Relaxed structures: amorphous SiO2/HfO2 with an oxide layer of 75% Mg and 25% Al

Each slab has the added oxide between SiO2 below and HfO2 above. Learned potentials melted, quenched and relaxed it. DFT then relaxed only its middle, for up to 12 steps.

A slab (Al2Hf24Mg6O105Si24), relaxed in r2SCAN:
161
Lattice="10.5 0 0 0 10.5 0 0 0 28" pbc="T T F"
O 2.17 0.05 5.207
O 4.675 0.869 5.232
O 9.89 1.242 5.166
O 7.197 1.579 5.409
O 4.207 8.718 5.568
O 5.341 3.475 5.687
Si 3.661 10.243 5.837
Si 0.76 0.581 5.859
O 4.379 6.017 5.946
Si 5.706 1.906 5.952
O 2.787 3.875 6.048
Si 8.631 1.666 6.159
Si 4.265 4.461 6.401
Si 4.683 7.5 6.559
O 0.191 9.733 6.566
O 8.65 3.185 6.748
O 0.354 4.46 6.717
O 1.183 1.843 6.785
O 6.298 7.531 6.82
Si 1.56 3.396 6.996
O 8.454 5.859 7.123
O 8.646 0.603 7.402
Si 9.352 4.511 7.352
O 3.704 10.429 7.462
O 5.608 1.663 7.569
Si 7.62 7.162 7.707
O 8.622 8.437 7.704
Si 9.533 9.768 7.708
O 3.813 7.754 7.915
O 4.452 4.374 8.025
Si 4.726 0.668 8.492
O 2.054 3.38 8.541
O 9.582 4.357 8.948
O 5.998 10.239 9.017
Si 3.295 4.286 9.133
O 10.217 10.034 9.138
O 7.151 6.91 9.211
Si 3.123 7.435 9.341
O 2.921 5.825 9.498
O 1.669 8.019 9.739
O 3.826 0.479 9.91
O 3.92 3.376 10.303
O 10.166 6.491 10.317
Si 6.688 0.211 10.43
Si 9.544 5.004 10.442
O 4.076 8.169 10.504
O 6.784 1.774 10.572
Si 9.642 10.058 10.641
O 5.527 5.34 10.684
Si 6.853 6.246 10.652
O 8.047 9.856 10.653
O 7.977 5.076 10.878
Mg 6.006 3.436 11.027
Si 0.701 7.536 11
Si 4.139 9.789 11.056
O 10.085 0.88 11.441
O 10.333 8.837 11.439
O 5.685 9.996 11.571
O 10.248 4.265 11.676
O 6.584 7.307 11.814
Si 3.382 3.489 11.876
Mg 4.577 6.558 11.936
Mg 1.649 0.764 11.964
O 2.178 2.537 12.108
O 3.151 5.069 12.13
O 1.445 7.034 12.315
O 3.135 9.956 12.282
O 4.792 3.044 12.63
Al 9.563 1.161 13.148
Mg 6.992 8.686 13.106
Si 9.954 4.212 13.306
O 8.122 0.185 13.564
O 9.312 2.782 13.615
O 0.683 0.651 13.679
O 8.923 5.408 13.754
Hf 2.235 5.921 13.817
O 4.099 7.214 13.772
O 0.85 4.515 14.076
Mg 3.925 9.129 14.351
O 5.875 9.75 14.513
O 3.862 4.768 14.612
O 7.224 7.39 14.589
Hf 4.536 2.89 14.673
Si 7.005 0.445 14.751
O 6.298 1.887 14.84
O 2.961 1.669 14.867
Si 1.667 0.674 14.956
Si 7.979 5.986 14.953
O 6.673 5.027 15.196
O 2.202 9.654 15.168
Hf 5.148 6.341 15.429
O 1.413 6.831 15.499
O 7.626 0.036 16.2
O 0.701 1.016 16.206
O 8.902 6.183 16.316
O 4.359 8.235 16.309
O 4.894 3.207 16.684
Hf 1.441 8.525 16.798
O 9.941 3.862 16.909
O 4.068 5.679 16.907
Hf 6.204 9.201 16.949
Hf 0.461 5.726 17.029
O 5.104 0.473 17.057
O 6.426 7.209 17.232
Al 5.941 2.002 17.413
O 1.9 4.301 17.438
Hf 0.853 2.494 17.468
O 10.201 7.953 17.506
O 7.552 2.208 18.011
O 2.126 7.053 17.986
O 2.152 9.807 18.105
Hf 3.783 3.948 18.216
Hf 8.324 7.138 18.221
Hf 4.087 7.201 18.277
O 2.598 2.092 18.352
O 7.746 9.126 18.364
Hf 3.688 0.386 18.523
Mg 8.488 0.495 18.523
Hf 8.639 3.865 18.504
O 7.5 5.367 18.696
O 4.916 9.084 18.842
O 10.084 2.016 18.892
O 10.091 5.59 18.863
O 5.015 2.162 18.959
O 4.778 5.494 19.079
O 3.721 0.316 20.557
O 8.971 0.313 20.55
O 3.73 3.809 20.556
O 8.981 3.802 20.552
O 3.723 7.318 20.56
O 8.975 7.312 20.553
O 1.008 3.81 20.744
O 6.258 3.811 20.744
O 0.999 0.313 20.751
O 6.249 0.311 20.752
O 1.001 7.312 20.751
O 6.25 7.313 20.754
Hf 5.136 2.062 21.039
Hf 10.387 2.062 21.036
Hf 5.141 5.56 21.041
Hf 10.392 5.558 21.035
Hf 5.134 9.064 21.045
Hf 10.386 9.063 21.037
Hf 2.47 0.313 22.141
Hf 7.722 0.311 22.137
Hf 2.474 3.81 22.138
Hf 7.725 3.807 22.135
Hf 2.472 7.312 22.142
Hf 7.725 7.31 22.137
O 3.765 2.063 22.513
O 9.015 2.057 22.51
O 3.768 5.561 22.509
O 9.019 5.557 22.503
O 3.763 9.068 22.517
O 9.015 9.062 22.508
O 1.322 2.066 22.566
O 6.575 2.064 22.565
O 1.328 5.56 22.564
O 6.58 5.558 22.565
O 1.323 9.063 22.564
O 6.575 9.061 22.567

A slab (Al2Hf24Mg6O105Si24), relaxed in r2SCAN:
161
Lattice="10.5 0 0 0 10.5 0 0 0 28" pbc="T T F"
O 2.688 8.373 5.17
O 5.634 8.903 5.21
O 8.114 7.74 5.268
O 8.917 5.226 5.502
O 0.233 7.231 5.492
O 9.83 2.774 5.715
O 2.514 5.866 5.84
O 7.098 3.295 5.919
Si 9.237 6.753 5.93
Si 4.132 8.754 5.872
O 1.936 1.716 5.991
Si 1.753 7.309 6.018
Si 7.04 8.724 6.014
O 4.581 2.198 6.18
Si 8.638 3.799 6.216
O 4.945 4.82 6.161
O 7.721 10.191 6.233
Si 0.407 1.832 6.542
O 3.812 10.216 6.48
O 10.269 0.332 6.586
Si 5.612 3.394 6.584
Si 3.354 1.25 6.691
Si 3.883 5.871 6.735
O 4.424 7.41 6.76
Si 8.854 0.055 7.346
O 6.888 8.104 7.536
O 9.16 6.843 7.553
O 1.863 7.658 7.637
O 8.757 3.938 7.843
O 0.353 2.418 8.08
O 8.46 1.379 8.196
O 5.71 3.415 8.188
O 3.043 1.366 8.26
O 3.432 5.638 8.29
Si 8.254 7.881 8.408
O 9.001 9.326 8.39
Si 9.342 2.672 8.674
Si 2.546 6.866 8.915
O 3.372 8.133 9.38
Si 3.099 2.019 9.801
Si 5.678 3.721 9.757
O 7.939 7.124 9.783
O 4.62 0.06 10.022
O 2.094 3.353 9.995
O 5.852 5.357 10.108
O 1.869 6.163 10.229
Si 4.37 9.051 10.228
O 4.45 2.823 10.28
O 9.439 2.876 10.268
O 5.643 8.082 10.362
O 6.931 3.061 10.502
Si 6.536 6.787 10.523
O 2.473 1.022 10.979
Si 1.956 4.599 11.024
Si 8.277 3.209 11.335
O 3.443 8.899 11.675
O 3.355 4.962 11.875
O 0.748 4.637 12.028
O 8.434 4.693 11.975
O 6.897 6.893 12.121
Si 2.883 10.407 12.063
Mg 2.742 6.993 12.157
O 8.209 2.181 12.582
O 1.491 10.04 12.91
Si 7.478 5.591 12.964
O 1.101 7.39 13.126
O 3.788 0.344 13.345
O 6.173 4.747 13.345
Al 4.42 4.877 13.285
O 9.498 9.036 13.35
Mg 10.424 5.771 13.374
Si 0.523 8.825 13.57
O 7.09 10.432 13.577
O 4.041 6.586 13.714
Mg 7.748 8.427 13.659
Si 7.614 1.408 13.849
O 8.468 6.322 13.977
O 4.062 3.722 14.546
Mg 5.343 10.456 14.537
O 1.198 1.831 14.686
O 6.19 1.965 14.716
Hf 2.271 0.369 14.881
Mg 10.251 2.972 15.035
O 0.47 4.822 15.002
O 8.602 1.783 15.083
O 1.014 9.153 15.142
O 6.162 8.63 15.192
Si 4.784 2.628 15.423
Hf 4.478 7.461 15.394
O 3.986 1.251 15.717
O 3.602 9.203 16.07
O 5.441 6.359 16.626
Hf 1.305 5.059 16.725
O 2.895 6.759 16.704
Hf 7.342 1.742 16.819
O 0.35 6.946 16.791
O 5.444 3.04 16.884
O 0.286 3.109 16.934
O 8.404 10.386 16.875
O 1.927 0.268 17.044
O 8.06 3.615 16.976
O 8.007 7.089 17.04
Hf 1.613 8.47 16.994
O 2.683 3.448 17.073
Hf 7.017 8.85 17.194
O 5.871 0.302 17.284
Mg 6.964 5.288 17.386
Al 1.623 1.986 17.614
Hf 3.995 10.293 17.968
O 5.324 8.549 18.253
O 0.153 5.156 18.421
Hf 4.284 6.744 18.424
Hf 9.485 6.939 18.364
O 0.164 8.829 18.385
Hf 9.455 3.509 18.452
Hf 4.126 3.614 18.468
Hf 9.586 10.491 18.54
O 5.444 5.109 18.741
O 2.87 8.653 18.726
O 0.276 1.602 18.78
O 3.191 1.653 18.792
O 8.119 1.699 18.778
O 2.901 5.23 18.899
O 8.159 8.797 18.941
O 8.239 5.247 18.957
O 4.082 3.45 20.541
O 9.333 3.442 20.543
O 4.088 6.942 20.541
O 9.336 6.945 20.54
O 4.087 10.44 20.544
O 9.336 10.442 20.543
O 1.557 3.443 20.738
O 6.807 3.444 20.737
O 1.563 6.945 20.733
O 6.812 6.945 20.74
O 1.56 10.444 20.738
O 6.81 10.443 20.735
Hf 2.673 1.694 21.027
Hf 7.924 1.694 21.027
Hf 2.675 5.194 21.025
Hf 7.924 5.194 21.026
Hf 2.679 8.695 21.027
Hf 7.928 8.694 21.028
Hf 0.087 3.442 22.127
Hf 5.336 3.444 22.124
Hf 0.094 6.943 22.122
Hf 5.341 6.943 22.127
Hf 0.091 10.441 22.126
Hf 5.344 10.442 22.125
O 4.047 1.699 22.496
O 6.487 1.692 22.55
O 9.296 1.694 22.5
O 1.237 5.194 22.548
O 4.044 5.197 22.501
O 9.297 5.197 22.497
O 1.243 8.692 22.55
O 4.052 8.693 22.501
O 9.303 8.695 22.5
O 1.236 1.692 22.554
O 6.486 5.192 22.551
O 6.493 8.695 22.552

A slab (Al2Hf24Mg6O105Si24), relaxed in r2SCAN:
161
Lattice="10.5 0 0 0 10.5 0 0 0 28" pbc="T T F"
O 8.064 9.692 5.132
O 6.904 7.275 5.373
O 8.141 2.042 5.573
O 1.685 6.778 5.643
O 9.667 7.594 5.648
O 1.143 9.414 5.637
O 4.306 6.373 5.77
Si 8.178 8.204 5.837
O 1.596 1.596 5.951
O 2.412 4.269 6.011
Si 8.206 0.493 6.127
Si 0.683 7.931 6.171
O 10.346 3.455 6.326
Si 2.838 5.842 6.297
Si 5.647 7.048 6.426
Si 0.858 0.258 6.519
O 9.749 0.4 6.641
Si 1.409 3.101 6.584
Si 8.802 3.103 6.65
O 8.108 4.556 6.825
O 6.993 0.261 7.222
O 5.395 8.51 7.155
O 7.948 8.412 7.458
O 6.148 6.028 7.574
O 0.767 7.976 7.801
O 2.857 6.079 7.891
Si 6.639 9.309 7.89
O 8.52 2.298 8.046
O 1.36 10.481 8.042
Si 7.375 5.182 8.142
O 1.627 2.932 8.171
Si 0.899 9.18 8.892
O 8.254 6.175 9.029
O 6.852 3.969 9.076
Si 3.287 5.983 9.444
Si 7.779 2.65 9.453
O 6.291 9.027 9.464
Si 1.748 3.538 9.657
O 3.221 4.349 9.726
O 4.609 6.881 9.745
O 0.693 4.738 9.951
O 6.83 1.641 10.182
O 9.143 2.796 10.347
O 0.386 9.268 10.318
O 2.153 6.751 10.388
Si 5.297 8.177 10.463
O 1.251 2.39 10.725
Mg 8.091 6.868 10.798
Si 1.239 5.651 11.197
O 4.23 9.146 11.171
Si 10.232 2.315 11.402
Mg 5.976 2.402 11.687
O 6.204 7.605 11.713
O 10.01 0.729 11.842
O 8.013 5.231 11.8
O 8.842 8.611 11.833
Si 10.101 9.597 11.79
O 10.446 6.112 12.021
O 4.746 1.092 12.133
O 2.218 4.767 12.107
Si 4.343 10.15 12.479
O 9.951 3.412 12.628
Si 9.325 4.968 12.613
O 0.589 8.936 12.882
O 4.431 3.648 13.128
O 2.983 9.98 13.282
O 6.882 2.956 13.397
Si 2.864 4.088 13.445
Si 5.883 7.782 13.371
O 5.595 9.495 13.544
O 2.146 2.714 13.837
Mg 9.157 7.703 13.751
O 4.527 7.143 13.858
Si 1.702 9.365 14.043
O 9.195 5.541 14.127
O 7.195 7.311 14.145
Si 5.53 3.171 14.271
Mg 8.428 2.514 14.542
O 2.715 5.159 14.598
O 0.972 0.069 14.787
O 7.834 0.541 14.756
O 2.068 8.054 14.857
Al 6.174 0.162 14.973
O 5.237 1.703 15.015
Al 3.216 6.748 15.005
O 10.123 1.954 15.204
O 5.684 4.483 15.223
O 9.476 8.702 15.379
Hf 7.594 5.489 15.478
Hf 1.654 1.959 15.567
Hf 9.545 0.204 15.874
O 8.149 3.704 16.167
O 2.819 0.537 16.599
O 5.795 10.025 16.631
O 3.804 6.583 16.671
O 3.486 3.064 16.793
O 8.899 6.299 16.81
O 0.918 3.242 16.918
O 6.354 6.366 16.877
O 1.001 6.463 16.978
Hf 10.203 7.971 17.175
O 0.334 9.939 17.243
Hf 4.609 1.393 17.338
Hf 4.835 4.779 17.282
Mg 4.91 8.153 17.339
O 5.914 2.999 17.357
Mg 10.251 4.78 17.379
O 8.406 0.943 17.57
Hf 7.626 2.866 18.271
O 8.566 8.346 18.341
O 3.246 8.544 18.282
Hf 2 10.215 18.439
Hf 2.118 3.14 18.538
Hf 7.574 6.38 18.539
Hf 2.304 6.666 18.469
Hf 7.255 9.936 18.524
O 8.603 4.578 18.635
O 3.391 4.889 18.638
O 6.191 1.145 18.93
O 3.461 1.328 18.896
O 6.054 4.979 18.942
O 6.097 8.284 18.903
O 0.908 1.405 18.99
O 0.906 4.806 19.014
O 0.831 8.188 18.96
O 7.295 3.047 20.601
O 2.039 3.05 20.593
O 2.043 6.546 20.593
O 7.294 6.54 20.598
O 2.039 10.044 20.592
O 7.288 10.05 20.6
O 4.764 3.046 20.787
O 10.015 3.05 20.797
O 4.767 6.546 20.795
O 10.016 6.55 20.79
O 4.763 10.049 20.795
O 10.009 10.047 20.785
Hf 0.625 1.296 21.073
Hf 5.88 1.299 21.084
Hf 0.63 4.801 21.078
Hf 5.881 4.796 21.081
Hf 0.629 8.3 21.075
Hf 5.877 8.298 21.081
Hf 3.291 3.046 22.177
Hf 8.543 3.047 22.188
Hf 3.291 6.545 22.181
Hf 8.544 6.547 22.183
Hf 3.288 10.046 22.18
Hf 8.543 10.046 22.182
O 1.992 1.296 22.546
O 1.996 8.299 22.55
O 4.434 1.301 22.605
O 7.245 1.301 22.56
O 9.687 1.292 22.601
O 1.994 4.802 22.556
O 4.436 4.792 22.6
O 7.246 4.796 22.559
O 9.689 4.802 22.606
O 4.437 8.296 22.605
O 7.248 8.296 22.551
O 9.69 8.299 22.603

A slab (Al2Hf24Mg6O105Si24), relaxed in r2SCAN:
161
Lattice="10.5 0 0 0 10.5 0 0 0 28" pbc="T T F"
O 3.106 8.949 5.11
O 0.48 10.253 5.139
O 5.95 8.423 5.261
O 4.925 0.256 5.59
O 8.492 9.428 5.698
O 8.967 1.576 5.839
Si 4.584 9.181 5.788
Si 1.683 9.349 5.833
O 7.892 6.78 5.936
Si 9.61 0.079 6.017
Si 7.364 8.308 6.105
O 0.907 7.991 6.226
O 6.48 2.259 6.354
O 8.209 4.13 6.529
O 10.202 5.732 6.649
Si 5.309 1.259 6.795
Si 8.014 2.541 6.761
Si 8.597 5.654 6.88
O 2.145 10.183 7.145
O 3.987 2.076 7.163
Si 0.682 6.831 7.305
O 4.511 8.769 7.382
O 10.131 0.107 7.575
O 2.105 6.207 7.676
O 7.072 8.589 7.688
Si 1.116 0.447 8.138
O 5.833 0.377 8.057
O 1.533 2.036 8.123
O 8.243 2.182 8.333
Si 5.747 9.278 8.327
Si 3.064 2.583 8.361
O 3.358 4.165 8.429
O 8.265 6.064 8.43
O 0.012 7.313 8.709
Si 2.675 5.5 8.996
Si 9.208 6.819 9.496
O 1.402 10.354 9.6
O 3.586 1.908 9.71
Si 8.49 2.342 9.935
O 1.403 4.917 9.89
O 3.428 6.557 9.917
O 5.67 8.9 9.907
O 9.862 3.185 10.264
O 8.776 8.081 10.385
O 8.828 0.915 10.648
O 7.153 2.966 10.599
O 9.496 5.682 10.575
Si 0.104 4.537 10.754
Si 1.747 10.004 11.123
Si 3.408 2 11.294
O 2.086 8.435 11.289
Si 3.047 7.134 11.397
Si 5.768 8.581 11.513
O 3.013 0.395 11.715
Si 6.117 3.238 11.839
O 5.441 4.652 11.837
O 4.921 2.065 11.906
O 2.369 2.976 11.921
O 4.515 7.619 11.935
Si 8.536 8.031 12
O 0.484 10.437 11.981
Si 9.441 0.386 12.052
O 6.972 7.592 12.068
O 0.307 4.665 12.386
O 2.688 6.056 12.505
O 8.656 9.552 12.495
O 5.751 9.823 12.477
O 9.53 7.103 12.869
Mg 4.762 5.905 13.055
O 6.996 2.986 13.197
Mg 4.325 0.371 13.291
O 9.332 1.442 13.275
Mg 2.115 4.224 13.385
Si 10.03 5.692 13.506
O 8.786 4.78 13.947
Al 9.184 3.074 14.071
O 5.66 1.128 14.449
Mg 6.114 9.634 14.488
O 0.696 5.881 14.629
Si 6.558 2.386 14.675
O 4.059 5.837 14.821
O 4.11 9.491 14.765
O 0.211 3.24 14.938
O 3.014 3.246 14.944
Al 9.108 0.55 15.134
Mg 2.388 6.87 15.133
O 7.861 9.823 15.147
O 8.113 2.19 15.247
O 0.344 0.202 15.274
Mg 1.564 1.873 15.499
O 6.005 3.516 15.691
Hf 4.062 4.387 16.213
O 2.111 8.31 16.511
Hf 0.397 4.591 16.607
O 5.867 8.349 16.635
O 9.139 5.803 16.731
Hf 4.037 9.534 16.738
O 2.446 0.468 16.831
O 2.294 5.567 16.758
O 5.738 0.322 16.938
O 9.098 0.538 16.975
O 5.777 5.54 17.013
O 9.376 8.539 16.952
Hf 0.574 9.667 17.104
Hf 7.553 4.517 17.177
Hf 7.505 9.519 17.195
O 1.435 2.985 17.306
O 9.416 3.451 17.468
O 4.124 2.85 17.85
O 7.208 2.862 18.3
Hf 5.662 7.007 18.35
O 3.951 8.178 18.309
Hf 5.632 1.615 18.414
Hf 2.423 1.725 18.415
Hf 2.283 6.92 18.373
Hf 9.35 7.064 18.38
Hf 9.05 1.789 18.455
O 7.493 8.059 18.615
O 0.492 5.622 18.707
O 0.646 8.208 18.661
O 0.515 0.617 18.751
O 3.996 0.409 18.918
O 7.478 0.376 18.894
O 7.596 5.564 18.868
O 3.96 5.736 18.924
O 2.248 1.569 20.512
O 5.749 1.569 20.515
O 9.249 1.57 20.515
O 2.25 6.821 20.521
O 5.749 6.817 20.518
O 9.252 6.821 20.517
O 2.252 4.294 20.71
O 5.751 4.29 20.712
O 9.252 4.294 20.715
O 2.252 9.542 20.713
O 5.752 9.54 20.709
O 9.251 9.542 20.712
Hf 0.5 0.157 20.996
Hf 4.003 0.155 20.995
Hf 7.503 0.157 20.998
Hf 0.502 5.409 21.002
Hf 4.002 5.408 21
Hf 7.502 5.406 21
Hf 2.251 2.819 22.097
Hf 5.751 2.818 22.101
Hf 9.251 2.819 22.101
Hf 2.25 8.071 22.105
Hf 5.751 8.07 22.102
Hf 9.251 8.07 22.102
O 0.501 1.524 22.468
O 4.001 1.523 22.466
O 7.502 1.523 22.472
O 0.504 3.964 22.525
O 4.001 3.965 22.525
O 7.5 3.964 22.527
O 0.5 6.775 22.476
O 4.003 6.774 22.474
O 7.502 6.774 22.471
O 0.5 9.218 22.525
O 4.002 9.216 22.526
O 7.499 9.215 22.526

A slab (Al2Hf24Mg6O105Si24), relaxed in r2SCAN:
161
Lattice="10.5 0 0 0 10.5 0 0 0 28" pbc="T T F"
O 5.563 3.87 5.225
O 8.309 4.967 5.239
O 2.836 3.386 5.46
O 0.028 6.51 5.499
O 0.514 9.245 5.615
O 0.252 3.848 5.723
O 1.137 1.319 5.917
Si 7.028 4.199 5.927
Si 9.777 5.136 5.961
O 6.629 0.207 6.12
O 9.182 0.542 6.138
O 7.637 2.713 6.135
Si 4.324 3.213 6.101
O 4.456 1.588 6.23
Si 1.472 2.885 6.196
Si 0.607 7.782 6.329
O 4.326 9.26 6.279
Si 0.201 0.11 6.45
Si 7.81 1.194 6.635
O 2.194 7.564 6.647
Si 5.103 0.162 6.671
O 6.644 5.121 7.222
Si 3.623 8.075 7.218
O 4.559 6.758 7.431
O 4.365 4.037 7.524
O 9.522 5.233 7.548
O 10.154 7.907 7.652
O 1.792 2.909 7.787
Si 5.218 5.362 7.99
O 0.399 10.289 8.071
O 7.838 1.337 8.237
O 5.194 0.178 8.279
O 3.38 8.829 8.643
Si 10.381 8.952 8.884
Si 9.388 4.824 9.088
Si 1.577 3.358 9.321
O 8.325 3.633 9.399
Si 4.302 10.017 9.421
O 0.375 4.381 9.534
Si 8.02 2.054 9.644
O 5.146 5.402 9.604
O 2.952 3.945 9.938
O 1.007 8.463 9.854
O 9.027 8.746 9.868
O 8.968 6.077 9.966
O 3.26 0.447 10.203
O 9.283 1.37 10.368
O 1.325 2.125 10.355
O 6.673 1.809 10.515
O 5.493 9.825 10.545
Si 4.018 4.943 10.703
Si 8.897 7.423 10.824
Mg 1.991 9.64 10.877
Si 0.089 1.526 11.29
Si 6.069 0.574 11.422
Mg 3.392 2.174 11.379
O 3.24 6.199 11.355
O 7.401 7.415 11.445
O 4.591 3.928 11.789
O 0.628 0.141 11.872
O 9.988 7.235 12.104
O 7.344 0.018 12.236
O 4.919 7.895 12.307
O 4.936 1.275 12.359
O 10.31 2.686 12.386
O 2.323 8.499 12.444
Si 3.406 7.323 12.545
Si 6.401 7.44 12.698
Mg 0.453 9.021 13.063
O 2.62 2.213 13.286
Mg 5.587 3.944 13.402
O 6.219 5.989 13.449
O 0.642 4.87 13.481
Si 10.286 6.274 13.483
Al 1.101 3.038 13.64
Si 7.766 9.979 13.682
Mg 9.154 3.698 13.794
O 7.149 8.446 13.787
O 8.844 5.697 13.942
O 9.373 9.877 13.929
Al 4.13 1.189 14.022
O 3.355 6.621 14.014
O 4.797 9.992 14.225
O 7.29 3.72 14.396
O 0.286 7.486 14.457
O 7.492 0.608 14.823
O 10.415 2.419 14.873
O 4.986 2.629 14.864
Hf 7.252 5.938 15.23
Si 4.81 9.099 15.535
Hf 9.434 0.752 15.628
O 3.261 0.994 15.639
O 5.632 7.641 15.773
Hf 3.34 6.366 15.947
O 0.673 10.074 15.893
O 2.778 4.449 15.962
O 8.459 7.279 16.103
O 3.322 8.761 16.099
Hf 6.925 2.957 16.234
O 5.475 4.981 16.432
Hf 10.355 8.152 16.403
Hf 3.687 2.81 16.498
O 8.139 4.652 16.612
O 1.494 6.724 16.664
O 5.677 9.911 16.708
O 8.38 1.905 16.879
O 8.909 9.581 16.915
Hf 2.296 10.382 17.076
Hf 7.201 8.559 17.235
O 5.41 2.22 17.532
O 2.239 1.87 17.678
O 3.648 6.754 18.087
O 1.204 8.905 18.118
O 10.049 7.011 18.238
O 6.933 6.845 18.257
Hf 8.765 5.432 18.382
Hf 5.293 5.479 18.427
Hf 5.379 0.431 18.464
Hf 1.646 7.052 18.627
Mg 1.685 3.397 18.667
O 3.661 10.04 18.705
O 3.601 4.195 18.839
O 6.982 4.376 18.941
O 10.49 4.392 18.881
O 6.89 9.695 18.902
O 1.762 0.472 20.519
O 5.267 0.47 20.518
O 8.765 0.474 20.52
O 1.771 5.723 20.532
O 5.27 5.722 20.532
O 8.772 5.727 20.539
O 1.766 3.196 20.724
O 5.269 3.195 20.721
O 8.768 3.199 20.727
O 1.77 8.443 20.716
O 5.268 8.441 20.717
O 8.769 8.445 20.725
Hf 0.019 4.314 21.02
Hf 3.518 4.311 21.013
Hf 7.018 4.313 21.018
Hf 0.02 9.561 21.001
Hf 3.519 9.559 20.999
Hf 7.018 9.559 21.003
Hf 1.765 1.721 22.107
Hf 5.266 1.721 22.106
Hf 8.765 1.721 22.108
Hf 1.772 6.976 22.114
Hf 5.269 6.975 22.115
Hf 8.771 6.978 22.121
O 0.014 0.426 22.476
O 3.517 0.428 22.471
O 7.015 0.426 22.475
O 0.016 2.868 22.542
O 3.516 2.869 22.536
O 7.015 2.868 22.54
O 0.026 5.68 22.496
O 3.522 5.679 22.487
O 7.019 5.68 22.493
O 0.023 8.124 22.535
O 3.52 8.124 22.535
O 7.018 8.123 22.536

A slab (Al2Hf24Mg6O105Si24), relaxed in r2SCAN:
161
Lattice="10.5 0 0 0 10.5 0 0 0 28" pbc="T T F"
O 8.124 0.929 5.4
O 7.974 6.078 5.543
O 9.106 3.44 5.6
O 7.489 8.835 5.617
O 5.513 0.102 5.713
O 0.269 1.223 5.672
Si 9.298 1.867 6.038
Si 7.098 10.354 6.061
O 2.879 0.58 6.212
O 4.642 2.486 6.304
Si 8.251 4.642 6.322
O 5.643 7.14 6.337
Si 7.268 7.373 6.297
O 6.774 4.021 6.522
O 1.047 9.253 6.476
Si 1.318 0.357 6.592
Si 4.408 0.924 6.596
O 4.247 4.987 6.559
O 2.831 7.26 6.656
Si 5.257 3.793 6.991
Si 4.265 6.544 6.979
Si 1.547 7.996 7.382
O 7.22 0.104 7.673
O 9.171 1.807 7.658
O 9.016 5.047 7.711
O 0.276 7.023 7.665
O 8.074 7.434 7.73
O 1.049 0.831 8.129
O 4.71 0.629 8.186
Si 9.333 6.546 8.285
O 5.75 8.758 8.49
O 5.366 3.629 8.603
O 4.401 6.579 8.601
Si 6.03 10.327 8.727
Si 10.263 1.562 8.81
O 2.059 8.61 8.79
O 0.204 3.125 9.049
O 2.837 3.448 9.163
Si 5.24 7.607 9.475
Si 4.324 3.311 9.841
Si 1.439 3.62 9.933
O 9.158 6.761 9.89
O 6.698 10.491 10.174
O 10.059 0.934 10.306
O 6.473 7.014 10.26
Si 2.57 8.622 10.338
O 1.149 5.155 10.383
O 4.094 1.798 10.455
O 4.176 8.213 10.563
Si 7.901 6.665 10.95
O 2.62 10.126 10.943
O 4.532 4.368 11.036
O 6.476 2.395 11.175
O 1.433 2.615 11.226
O 1.709 7.573 11.21
Si 6.507 0.88 11.532
O 7.748 5.181 11.483
Si 3.643 0.748 11.562
Si 0.207 1.632 11.667
Si 1.092 6.136 11.688
O 5.091 0.05 12.031
Mg 6.229 4.029 12.098
O 7.888 7.785 12.168
O 9.574 2.598 12.296
O 10.177 6.257 12.45
Mg 9.206 4.497 12.532
Mg 3.706 5.204 12.542
Mg 5.368 8.665 12.559
O 7.505 0.61 12.786
O 0.662 0.655 12.867
O 1.868 5.38 12.904
O 3.126 1.314 12.951
O 4.648 6.982 13.053
Al 8.379 2.014 13.467
O 7.478 3.511 13.521
O 5.069 4.631 13.841
Si 7.822 7.743 13.809
Si 1.91 0.876 13.964
O 7.014 6.271 14.15
O 6.629 8.793 14.172
Si 5.289 6.157 14.279
O 9.408 4.807 14.55
Hf 0.462 6.148 14.612
O 2.06 7.324 14.627
O 9.196 7.804 14.632
Al 7.702 4.705 14.746
O 2.239 10.051 14.777
Mg 7.116 0.196 14.906
O 1.722 2.189 14.889
O 8.684 1.518 15.059
O 5.731 1.36 15.618
O 4.897 6.599 15.762
Hf 2.121 8.504 16.126
O 0.958 4.74 16.19
O 7.257 4.31 16.357
O 0.301 7.103 16.447
Mg 9.15 2.817 16.531
Hf 2.015 3.039 16.641
O 4.069 9.125 16.614
O 0.388 9.6 16.605
O 7.454 9.57 16.58
O 3.979 3.833 16.728
O 7.599 7.006 16.674
Hf 5.829 2.788 16.879
Hf 5.847 8.088 16.862
Hf 9.218 8.316 16.935
O 0.258 2.154 17.376
O 2.582 1.321 17.606
O 7.744 2.096 17.611
O 2.507 6.758 17.689
Hf 0.569 5.734 18.029
Hf 3.989 0.027 18.109
Hf 0.672 0.365 18.102
Hf 3.983 5.441 18.056
Hf 7.571 5.55 18.111
Hf 7.317 0.342 18.188
O 5.445 1.413 18.327
O 9.311 4.437 18.348
O 5.61 6.737 18.277
O 9.348 6.994 18.456
O 9.224 9.847 18.515
O 2.16 4.295 18.562
O 5.858 4.258 18.588
O 5.779 9.386 18.57
O 2.22 9.518 18.596
O 0.501 0.182 20.221
O 4.001 0.189 20.217
O 7.501 0.189 20.219
O 0.505 5.432 20.224
O 4.002 5.441 20.222
O 7.5 5.442 20.225
O 0.503 2.906 20.415
O 4.002 2.914 20.418
O 7.505 2.916 20.413
O 0.501 8.156 20.406
O 4.003 8.163 20.42
O 7.501 8.163 20.418
Hf 2.252 4.028 20.707
Hf 5.753 4.032 20.703
Hf 9.255 4.03 20.706
Hf 2.251 9.276 20.699
Hf 5.751 9.28 20.705
Hf 9.252 9.278 20.7
Hf 0.501 1.439 21.806
Hf 4.001 1.441 21.803
Hf 7.502 1.445 21.802
Hf 0.502 6.693 21.804
Hf 4.001 6.691 21.808
Hf 7.501 6.695 21.809
O 2.25 0.146 22.171
O 9.251 0.149 22.173
O 5.749 0.151 22.174
O 2.25 2.588 22.235
O 5.754 2.592 22.227
O 9.252 2.591 22.232
O 2.254 5.399 22.179
O 5.75 5.401 22.177
O 9.252 5.401 22.177
O 2.247 7.841 22.23
O 5.752 7.843 22.236
O 9.255 7.843 22.229
